Relaxed surfaces of TaSnS2 (P63/mmc)

Miller indices refer to the conventional cell with roughly a = 3.3 Å, c = 17.4 Å. A slab's termination, or an adsorbate's site, needn't be the most stable one. Unless it was free, the lattice is the bulk crystal's, which may come from another functional.

A (0001) slab (4 S, 2 Sn and 2 Ta atoms), relaxed in r2SCAN+rVV10 with the first 3 atoms held:
8
Lattice="3.3126 0 0 -1.6563 2.8688 0 0 0 29.5335" pbc="T T F"
Ta 1.656 0.956 11.81
S 0 0 13.364
Sn 0 0 16.17
Sn 0 0 7.641
S 0 0 10.262
S 0 0 18.945
Ta 0 1.913 20.509
S 0 0 22.044
